Relaxed crystal structures

Ce3BiO4Cl4 (Pmm2), relaxed in r2SCAN+U:
{"group": "Pmm2", "cell": {"a": 4.036, "b": 8.049, "c": 7.067}, "sites": [["Ce", "1a", 0, 0, 0], ["Ce", "2h", 0.5, 0.2485, 0.3566], ["Bi", "1b", 0, 0.5, 0.0223], ["O", "1c", 0.5, 0, 0.1798], ["O", "1d", 0.5, 0.5, 0.1746], ["O", "2g", 0, 0.2573, 0.1785], ["Cl", "1a", 0, 0, 0.5333], ["Cl", "1b", 0, 0.5, 0.5338], ["Cl", "2h", 0.5, 0.2356, 0.8065]]}

Ba2CeBiO6 (C2/m), relaxed in r2SCAN+U:
{"group": "I2/m", "cell": {"a": 6.25, "b": 6.196, "c": 8.733, "beta": 90.14}, "sites": [["Ba", "4i", 0.5081, 0, 0.2493], ["Ce", "2a", 0, 0, 0], ["Bi", "2c", 0, 0, 0.5], ["O", "4i", 0.0765, 0, 0.2502], ["O", "8j", 0.2504, 0.2496, -0.0423]]}

Ba2CeBiO6 (R-3), no spin, relaxed in r2SCAN+U:
{"group": "R-3", "cell": {"a": 6.237, "c": 30.185}, "sites": [["Bi", "3a", 0, 0, 0], ["Bi", "3b", 0, 0, 0.5], ["Ce", "6c", 0, 0, 0.2511], ["Ba", "6c", 0, 0, 0.1249], ["Ba", "6c", 0, 0, 0.3771], ["O", "18f", 0.3179, 0.2193, 0.0394], ["O", "18f", 0.3408, 0.2402, 0.545]]}

Ba2CeUO6 (C2/m), relaxed in r2SCAN+U:
{"group": "I2/m", "cell": {"a": 6.318, "b": 6.255, "c": 8.819, "beta": 90.43}, "sites": [["Ba", "4i", 0.5114, 0, 0.2489], ["Ce", "2a", 0, 0, 0], ["U", "2c", 0, 0, 0.5], ["O", "4i", 0.0895, 0, 0.2638], ["O", "8j", 0.2636, 0.2597, -0.0508]]}

BaCe2ThO6 (P-3m1), relaxed in r2SCAN+U:
{"group": "P-3m1", "cell": {"a": 3.91, "c": 12.495}, "sites": [["Th", "1a", 0, 0, 0], ["Ba", "1b", 0, 0, 0.5], ["Ce", "2d", "1/3", "2/3", 0.2538], ["O", "2d", "1/3", "2/3", 0.0642], ["O", "2c", 0, 0, 0.1987], ["O", "2d", "2/3", "1/3", 0.3732]]}

Ba2Ce2Th3O11 (R-3m), relaxed in r2SCAN+U:
{"group": "R-3m", "cell": {"a": 3.93, "c": 66.419}, "sites": [["Th", "3a", 0, 0, 0], ["Th", "6c", 0, 0, 0.2843], ["Ce", "6c", 0, 0, 0.4299], ["Ba", "6c", 0, 0, 0.1907], ["O", "3b", 0, 0, 0.5], ["O", "6c", 0, 0, 0.1189], ["O", "6c", 0, 0, 0.321], ["O", "6c", 0, 0, 0.0367], ["O", "6c", 0, 0, 0.3943], ["O", "6c", 0, 0, 0.247]]}

Ba2Ce2U3O11 (R-3m), relaxed in r2SCAN+U:
{"group": "R-3m", "cell": {"a": 3.878, "c": 66.089}, "sites": [["U", "3a", 0, 0, 0], ["U", "6c", 0, 0, 0.2856], ["Ce", "6c", 0, 0, 0.4286], ["Ba", "6c", 0, 0, 0.1911], ["O", "3b", 0, 0, 0.5], ["O", "6c", 0, 0, 0.118], ["O", "6c", 0, 0, 0.3214], ["O", "6c", 0, 0, 0.0357], ["O", "6c", 0, 0, 0.3926], ["O", "6c", 0, 0, 0.2485]]}

BaCeYb2O5 (Cmc21), relaxed in r2SCAN+U:
{"group": "Cmc2_1", "cell": {"a": 3.464, "b": 11.41, "c": 14.644}, "sites": [["Yb", "4a", 0, 0.0014, 0], ["Ce", "4a", 0, 0.2662, 0.1154], ["Yb", "4a", 0, 0.2648, 0.3948], ["Ba", "4a", 0, 0.517, 0.26], ["O", "4a", 0, 0.1865, 0.2574], ["O", "4a", 0, 0.3631, 0.5469], ["O", "4a", 0, 0.368, 0.9565], ["O", "4a", 0, 0.0958, 0.6353], ["O", "4a", 0, 0.1081, 0.8725]]}

Ba2CeWO6 (R-3), relaxed in r2SCAN+U:
{"group": "R-3", "cell": {"a": 6.135, "c": 14.525}, "sites": [["Ba", "6c", 0, 0, 0.2528], ["Ce", "3a", 0, 0, 0], ["W", "3b", 0, 0, 0.5], ["O", "18f", 0.0289, 0.4617, 0.2427]]}
